Relaxed structures: P6/mmm TaB2(10-11) on P-6m2 WN(10-10)

5 cells of TaB2(10-11) on 8 of WN(10-10), with [1-10-1] along [2-42-3]; the film is strained by +1.6% and −1.3% in the plane and +0.1% along its normal. The learned potential PET-MAD placed the film on the substrate, for up to three pairs of terminations. DFT then relaxed up to 6 Å on each side of the interface, with the rest of the substrate held and the rest of the film rigid, and the same atoms of each slab alone.

The interface (60 B, 40 N, 30 Ta and 40 W atoms), relaxed in r2SCAN+rVV10:
170
Lattice="5.6898 2.8878 0 -5.6898 8.6633 0 0 0 38.4" pbc="T T F"
W 0 2.885 7.622
W 2.845 2.885 7.622
W -2.844 5.773 7.622
W 0 5.773 7.622
W 2.845 5.773 7.622
W -2.844 8.661 7.622
W 0 8.661 7.622
W 0 11.549 7.622
N 1.423 1.442 8.333
N -1.422 4.33 8.333
N 1.423 4.33 8.333
N 4.268 4.33 8.333
N -4.266 7.217 8.333
N -1.422 7.217 8.333
N 1.423 7.217 8.333
N -1.422 10.105 8.333
W -1.424 2.886 9.988
W 1.421 2.886 9.988
W 4.265 2.886 9.988
W -1.424 5.774 9.988
W 1.421 5.774 9.988
W -4.269 8.662 9.988
W -1.424 8.662 9.988
W 1.421 8.662 9.988
N 0 1.445 10.832
N 2.844 1.445 10.832
N -2.845 4.333 10.832
N 0 4.333 10.832
N 2.844 4.333 10.832
N -2.845 7.221 10.832
N 0 7.221 10.832
N 0 10.109 10.832
W 0 0 12.466
W 0 2.888 12.466
W 2.845 2.888 12.466
W -2.845 5.776 12.466
W 0 5.776 12.466
W 2.845 5.776 12.466
W -2.845 8.663 12.466
W 0 8.663 12.466
N 1.422 1.444 13.288
N -1.422 4.332 13.288
N 1.422 4.332 13.288
N 4.267 4.332 13.288
N -4.267 7.219 13.288
N -1.422 7.219 13.288
N 1.422 7.219 13.288
N -1.422 10.107 13.288
W -1.459 2.901 14.939
W 4.301 2.904 14.919
W -1.424 5.795 14.915
W 1.441 5.783 14.92
W -4.278 8.68 14.918
W -1.428 8.673 14.927
W 1.428 8.679 14.95
W 1.399 2.887 14.959
N -0.014 4.398 15.639
N -0.014 1.492 15.738
N 2.829 4.251 15.713
N -0.014 7.243 15.733
N 2.845 7.199 15.701
N -2.838 7.29 15.69
N -2.832 10.075 15.73
N -0.004 10.127 15.681
W -0.118 5.639 17.313
W 2.828 5.72 17.261
W -5.645 8.645 17.276
W 2.829 2.805 17.386
W -2.796 8.595 17.374
W 0.176 8.564 17.439
W -0.017 2.679 17.667
N -4.278 7.269 18.041
N 1.593 1.3 18.136
N -1.382 4.139 18.092
N 4.108 4.206 18.12
N 1.388 4.317 18.113
W -2.948 5.597 18.125
N 1.244 6.948 18.067
N -1.252 10.168 18.129
N -1.386 7.247 18.285
B 1.336 4.723 19.629
B -1.026 10.528 19.647
B -2.066 7.753 19.708
B 0.096 2.047 19.942
Ta 0.16 6.96 19.972
B 2.415 7.738 20.058
Ta 3.533 4.026 20.25
Ta -4.424 6.933 20.183
Ta -3.372 9.804 20.214
Ta -1.071 4.061 20.256
B 0.048 0.323 20.416
B 2.349 6.053 20.477
B -1.059 9.007 20.523
B 1.222 3.248 20.555
B -2.186 6.148 20.568
B 2.285 2.852 21.924
B 3.403 5.726 21.922
B -1.102 5.753 21.917
B -4.58 8.621 21.885
B 0.007 8.626 21.882
Ta -0.034 2.051 22.309
Ta 1.109 4.929 22.323
Ta -2.325 7.832 22.298
Ta 2.275 7.833 22.314
Ta -1.194 10.703 22.319
B 2.215 1.223 22.627
B -1.177 4.113 22.65
B -0.03 7.003 22.589
B 1.077 9.882 22.623
B 3.372 4.108 22.65
B -0.117 3.717 24.018
B 4.442 3.721 24.01
B -3.537 6.605 24.007
B 1.022 6.612 24.008
B -2.395 9.492 24.013
Ta 2.141 2.908 24.37
Ta -1.276 5.792 24.375
Ta 3.279 5.804 24.373
Ta -4.682 8.683 24.351
Ta -0.139 8.681 24.37
B -0.15 2.087 24.705
B 0.988 4.975 24.705
B -2.426 7.863 24.705
B 2.126 7.863 24.705
B -1.288 10.751 24.705
B 0.896 1.707 26.09
B -2.518 4.594 26.09
B 2.034 4.594 26.09
B -1.38 7.482 26.09
B -0.242 10.37 26.09
Ta -0.263 3.781 26.434
Ta 4.289 3.781 26.434
Ta -3.677 6.668 26.434
Ta 0.875 6.668 26.434
Ta -2.539 9.556 26.434
B 1.992 2.964 26.779
B -1.421 5.852 26.779
B 3.13 5.852 26.779
B -4.835 8.739 26.779
B -0.283 8.739 26.779
B -1.481 2.579 28.168
B 3.071 2.579 28.168
B -0.343 5.466 28.168
B -3.757 8.354 28.168
B 0.795 8.354 28.168
Ta 0.777 1.762 28.491
Ta -2.637 4.65 28.491
Ta 1.915 4.65 28.491
Ta -1.499 7.538 28.491
Ta -0.361 10.425 28.491
B -0.357 3.825 28.844
B 4.195 3.825 28.844
B -3.77 6.712 28.844
B 0.781 6.712 28.844
B -2.632 9.6 28.844
Ta -1.59 2.629 30.478
Ta 2.961 2.629 30.478
Ta -0.452 5.517 30.478
Ta -3.866 8.405 30.478
Ta 0.686 8.405 30.478
B 0.674 3.451 30.626
B 5.226 3.451 30.626
B -2.74 6.338 30.626
B 1.812 6.338 30.626
B -1.602 9.226 30.626
B 0.715 1.78 30.889
B -2.699 4.668 30.889
B 1.853 4.668 30.889
B -1.561 7.556 30.889
B -0.423 10.443 30.889

The strained slab of P6/mmm TaB2(10-11) alone (60 B and 30 Ta atoms), relaxed in r2SCAN+rVV10:
90
Lattice="5.6898 2.8878 0 -5.6898 8.6633 0 0 0 24" pbc="T T F"
B 0.126 2.127 6.489
B -3.287 5.015 6.489
B 1.264 5.014 6.489
B -2.149 7.902 6.489
B -1.011 10.79 6.489
B 0.142 0.465 6.755
B 1.279 3.352 6.754
B -2.134 6.24 6.755
B 2.418 6.241 6.754
B -0.996 9.128 6.754
Ta 2.409 1.283 6.916
Ta -1.005 4.17 6.916
Ta 3.546 4.17 6.916
Ta -4.419 7.058 6.916
Ta 0.133 7.058 6.916
B 2.327 2.969 8.547
B -1.086 5.856 8.546
B 3.465 5.856 8.546
B -4.5 8.744 8.546
B 0.051 8.744 8.546
Ta 0.052 2.149 8.91
Ta 1.19 5.037 8.91
Ta -2.224 7.924 8.91
Ta 2.328 7.925 8.91
Ta -1.086 10.812 8.91
B 2.316 1.329 9.218
B -1.097 4.217 9.218
B 3.454 4.217 9.218
B -4.511 7.104 9.218
B 0.04 7.104 9.218
B -0.021 3.82 10.613
B 4.531 3.82 10.613
B -3.435 6.707 10.613
B 1.117 6.707 10.613
B -2.297 9.595 10.613
Ta 2.243 3.006 10.97
Ta -1.171 5.894 10.97
Ta 3.381 5.894 10.97
Ta -4.585 8.781 10.97
Ta -0.033 8.781 10.97
B -0.055 2.186 11.309
B 1.082 5.074 11.309
B -2.331 7.961 11.309
B 2.22 7.961 11.309
B -1.194 10.849 11.309
B 0.991 1.805 12.693
B -2.423 4.693 12.693
B 2.129 4.693 12.693
B -1.285 7.581 12.693
B -0.147 10.469 12.693
Ta -0.168 3.879 13.038
Ta 4.383 3.879 13.038
Ta -3.582 6.767 13.038
Ta 0.97 6.767 13.038
Ta -2.444 9.655 13.038
B 2.087 3.062 13.383
B -1.327 5.95 13.383
B 3.225 5.95 13.383
B -4.74 8.838 13.383
B -0.189 8.838 13.383
B -1.386 2.677 14.771
B 3.165 2.677 14.771
B -0.248 5.565 14.771
B -3.662 8.453 14.771
B 0.89 8.453 14.771
Ta 0.872 1.861 15.095
Ta -2.542 4.749 15.095
Ta 2.01 4.748 15.095
Ta -1.404 7.636 15.095
Ta -0.266 10.524 15.095
B -0.262 3.923 15.448
B 4.29 3.923 15.448
B -3.676 6.811 15.448
B 0.876 6.811 15.448
B -2.538 9.698 15.448
Ta -1.495 2.728 17.082
Ta 3.056 2.728 17.082
Ta -0.357 5.616 17.082
Ta -3.771 8.504 17.082
Ta 0.78 8.504 17.082
B -0.369 0.661 17.23
B 0.769 3.549 17.23
B -2.645 6.437 17.23
B 1.907 6.437 17.23
B -1.507 9.325 17.23
B 0.81 1.878 17.493
B -2.604 4.766 17.493
B 1.948 4.766 17.493
B -1.466 7.654 17.493
B -0.328 10.542 17.493
